Relaxed structures: Pnnm FeAs2(101) on P-4m2 AlInP2(100) [zincblende (110)]

2 cells of FeAs2(101) on 3 of AlInP2(100), with [010] along [001]; the film is strained by +0.4% and −4.4% in the plane and +0.6% along its normal. The learned potential PET-MAD placed the film on the substrate, for up to three pairs of terminations. DFT then relaxed up to 6 Å on each side of the interface, with the rest of the substrate held and the rest of the film rigid, and the same atoms of each slab alone.

The strained slab of Pnnm FeAs2(101) alone (72 As and 36 Fe atoms), relaxed in r2SCAN+rVV10:
108
Lattice="0 5.688 0 -11.9988 0 0 0 0 34.56" pbc="T T F"
As -7.011 0.406 6.739
As -1.012 0.406 6.739
As -10.01 4.84 6.741
As -4.011 4.84 6.741
Fe -10.918 1.14 7.269
Fe -4.919 1.14 7.269
Fe -7.918 4.107 7.27
Fe -1.919 4.107 7.27
As -8.789 1.982 7.507
As -2.789 1.982 7.507
As -11.788 3.264 7.508
As -5.789 3.264 7.508
As -11.687 0.425 9.262
As -5.688 0.425 9.262
As -8.685 4.821 9.264
As -2.686 4.821 9.264
Fe -9.512 1.214 9.707
Fe -3.513 1.214 9.707
Fe -6.512 4.032 9.707
Fe -0.512 4.032 9.707
As -7.379 1.975 10.148
As -1.38 1.975 10.148
As -10.379 3.271 10.145
As -4.379 3.271 10.145
As -10.329 0.43 11.763
As -4.329 0.43 11.763
As -7.32 4.816 11.77
As -1.32 4.816 11.77
Fe -8.162 1.2 12.227
Fe -2.163 1.2 12.227
Fe -11.161 4.044 12.225
Fe -5.161 4.044 12.225
As -11.993 1.973 12.686
As -5.994 1.973 12.686
As -8.999 3.274 12.682
As -3 3.274 12.682
As -8.949 0.43 14.291
As -2.95 0.43 14.291
As -11.94 4.816 14.298
As -5.941 4.816 14.298
Fe -6.783 1.2 14.755
Fe -0.784 1.2 14.755
Fe -9.781 4.044 14.753
Fe -3.782 4.044 14.753
As -10.614 1.973 15.214
As -4.615 1.973 15.214
As -7.62 3.274 15.21
As -1.621 3.274 15.21
As -7.57 0.43 16.819
As -1.571 0.43 16.819
As -10.561 4.816 16.826
As -4.561 4.816 16.826
Fe -11.403 1.2 17.283
Fe -5.404 1.2 17.283
Fe -8.402 4.044 17.282
Fe -2.403 4.044 17.282
As -9.235 1.973 17.742
As -3.236 1.973 17.742
As -6.241 3.274 17.738
As -0.242 3.274 17.738
As -6.191 0.43 19.348
As -0.192 0.43 19.348
As -9.182 4.816 19.354
As -3.182 4.816 19.354
Fe -10.024 1.2 19.811
Fe -4.025 1.2 19.811
Fe -7.023 4.044 19.81
Fe -1.024 4.044 19.81
As -7.856 1.973 20.271
As -1.856 1.973 20.271
As -10.861 3.274 20.267
As -4.862 3.274 20.267
As -10.811 0.43 21.876
As -4.812 0.43 21.876
As -7.802 4.816 21.883
As -1.803 4.816 21.883
Fe -8.645 1.2 22.34
Fe -2.645 1.2 22.34
Fe -11.643 4.044 22.338
Fe -5.644 4.044 22.338
As -6.477 1.973 22.799
As -0.477 1.973 22.799
As -9.482 3.274 22.795
As -3.483 3.274 22.795
As -9.41 0.42 24.42
As -3.411 0.42 24.42
As -6.408 4.825 24.425
As -0.409 4.825 24.425
Fe -7.283 1.192 24.833
Fe -1.284 1.192 24.833
Fe -10.281 4.054 24.833
Fe -4.282 4.054 24.833
As -11.118 1.976 25.294
As -5.118 1.976 25.294
As -8.116 3.271 25.295
As -2.117 3.271 25.295
As -7.982 0.42 27.116
As -1.982 0.42 27.116
As -10.981 4.828 27.12
As -4.981 4.828 27.12
Fe -11.854 1.247 27.3
Fe -5.855 1.247 27.3
Fe -8.855 4.003 27.303
Fe -2.855 4.003 27.303
As -9.76 2.007 27.771
As -3.76 2.007 27.771
As -6.761 3.241 27.776
As -0.762 3.241 27.776

The interface (15 Al, 72 As, 36 Fe, 15 In and 30 P atoms), relaxed in r2SCAN+rVV10:
168
Lattice="0 5.688 0 -11.9988 0 0 0 0 56" pbc="T T F"
P -8.002 1.447 7.405
P -4.002 1.447 7.405
P -0.003 1.447 7.405
Al -10.001 2.474 8.079
Al -6.002 2.474 8.079
Al -2.002 2.474 8.079
In -11.997 0.021 9.53
In -7.998 0.021 9.53
In -3.998 0.021 9.53
P -9.999 4.163 9.697
P -5.999 4.163 9.697
P -2 4.163 9.697
P -7.998 1.526 11.617
P -3.999 1.526 11.617
P 0.001 1.526 11.617
Al -9.998 2.829 11.674
Al -5.998 2.829 11.674
Al -1.999 2.829 11.674
In -7.999 0 13.646
In -4 0 13.646
In 0 0 13.646
P -9.999 4.138 13.646
P -5.999 4.138 13.646
P -2 4.138 13.646
P -7.999 1.55 15.646
P -4 1.55 15.646
P 0 1.55 15.646
Al -9.999 2.844 15.646
Al -5.999 2.844 15.646
Al -2 2.844 15.646
In -7.999 0 17.645
In -4 0 17.645
In 0 0 17.645
P -9.999 4.138 17.645
P -5.999 4.138 17.645
P -2 4.138 17.645
P -7.999 1.55 19.645
P -4 1.55 19.645
P 0 1.55 19.645
Al -9.999 2.844 19.645
Al -5.999 2.844 19.645
Al -2 2.844 19.645
P -1.968 4.148 21.649
P -6.031 4.168 21.582
In -8.047 5.679 21.642
In -3.972 5.651 21.628
In -11.995 0.038 21.687
P -10.013 4.109 21.691
P -3.972 1.637 23.515
Al -6.024 2.74 23.453
P -8.005 1.42 23.739
P -0.044 1.638 23.665
Al -9.973 2.774 23.695
Al -2.035 2.997 23.74
P -5.765 4.068 25.333
In -4.115 0.276 25.591
In -0.004 0.155 25.698
P -10.046 4.088 25.705
P -2.124 4.36 25.71
In -7.781 5.492 25.797
As -5.03 3.111 27.363
As -7.959 1.85 27.619
As -10.996 3.066 27.585
As -1.929 1.776 27.679
Fe -5.86 1.04 27.959
Fe -2.765 3.801 27.964
Fe -8.852 3.883 27.996
Fe -11.855 1.051 28.103
As -3.704 0.185 28.378
As -9.728 0.276 28.393
As -6.681 4.638 28.413
As -0.691 4.665 28.428
As -3.599 3.105 30.032
As -6.587 1.808 30.057
As -0.604 1.813 30.131
As -9.6 3.117 30.066
Fe -10.429 1.04 30.531
Fe -4.437 1.034 30.492
Fe -7.44 3.885 30.505
Fe -1.443 3.886 30.529
As -8.282 0.266 30.962
As -2.289 0.261 30.985
As -5.279 4.649 30.955
As -11.281 4.66 30.972
As -11.23 1.804 32.584
As -5.231 1.804 32.584
As -8.239 3.105 32.577
As -2.24 3.105 32.577
Fe -9.072 1.032 33.04
Fe -3.072 1.032 33.04
Fe -6.073 3.876 33.041
Fe -0.074 3.876 33.041
As -6.91 0.261 33.496
As -0.911 0.261 33.496
As -9.904 4.648 33.501
As -3.905 4.648 33.501
As -9.851 1.804 35.112
As -3.852 1.804 35.112
As -6.86 3.105 35.106
As -0.861 3.105 35.106
Fe -7.692 1.032 35.568
Fe -1.693 1.032 35.568
Fe -10.693 3.876 35.57
Fe -4.694 3.876 35.57
As -11.531 0.261 36.025
As -5.531 0.261 36.025
As -8.525 4.648 36.029
As -2.526 4.648 36.029
As -8.472 1.804 37.641
As -2.472 1.804 37.641
As -11.48 3.105 37.634
As -5.481 3.105 37.634
Fe -6.313 1.032 38.096
Fe -0.314 1.032 38.096
Fe -9.314 3.876 38.098
Fe -3.315 3.876 38.098
As -10.152 0.261 38.553
As -4.152 0.261 38.553
As -7.146 4.648 38.557
As -1.147 4.648 38.557
As -7.093 1.804 40.169
As -1.093 1.804 40.169
As -10.101 3.105 40.162
As -4.102 3.105 40.162
Fe -10.933 1.032 40.625
Fe -4.934 1.032 40.625
Fe -7.935 3.876 40.626
Fe -1.935 3.876 40.626
As -8.772 0.261 41.081
As -2.773 0.261 41.081
As -11.766 4.648 41.085
As -5.767 4.648 41.085
As -11.713 1.804 42.697
As -5.713 1.804 42.697
As -8.722 3.105 42.691
As -2.723 3.105 42.691
Fe -9.554 1.032 43.153
Fe -3.555 1.032 43.153
Fe -6.556 3.876 43.154
Fe -0.556 3.876 43.154
As -7.393 0.261 43.61
As -1.394 0.261 43.61
As -10.387 4.648 43.614
As -4.388 4.648 43.614
As -10.318 1.812 45.239
As -4.319 1.812 45.239
As -7.321 3.095 45.235
As -1.321 3.095 45.235
Fe -8.192 1.042 45.647
Fe -2.193 1.042 45.647
Fe -11.194 3.868 45.647
Fe -5.194 3.868 45.647
As -6.027 0.259 46.11
As -0.028 0.259 46.11
As -9.029 4.651 46.109
As -3.029 4.651 46.109
As -8.892 1.815 47.935
As -2.892 1.815 47.935
As -11.892 3.095 47.931
As -5.893 3.095 47.931
Fe -6.766 0.99 48.118
Fe -0.766 0.99 48.118
Fe -9.765 3.922 48.115
Fe -3.766 3.922 48.115
As -10.672 0.229 48.59
As -4.672 0.229 48.59
As -7.671 4.682 48.585
As -1.671 4.682 48.585
